Relaxed crystal structures

Ca2MgO3 (P-3m1), relaxed in r2SCAN:
{"group": "P-3m1", "cell": {"a": 3.253, "c": 7.99}, "sites": [["Ca", "2d", "1/3", "2/3", 0.3229], ["Mg", "1a", 0, 0, 0], ["O", "1b", 0, 0, 0.5], ["O", "2d", "1/3", "2/3", 0.8539]]}

Ca5MgO6 (C2/m), relaxed in r2SCAN:
{"group": "C2/m", "cell": {"a": 5.765, "b": 9.992, "c": 5.756, "beta": 109.46}, "sites": [["Ca", "2a", 0, 0, 0], ["Ca", "4g", 0, 0.3353, 0], ["Ca", "4h", 0, 0.1669, 0.5], ["Mg", "2d", 0, 0.5, 0.5], ["O", "4i", 0.2619, 0, 0.7395], ["O", "8j", 0.241, 0.3403, 0.7435]]}
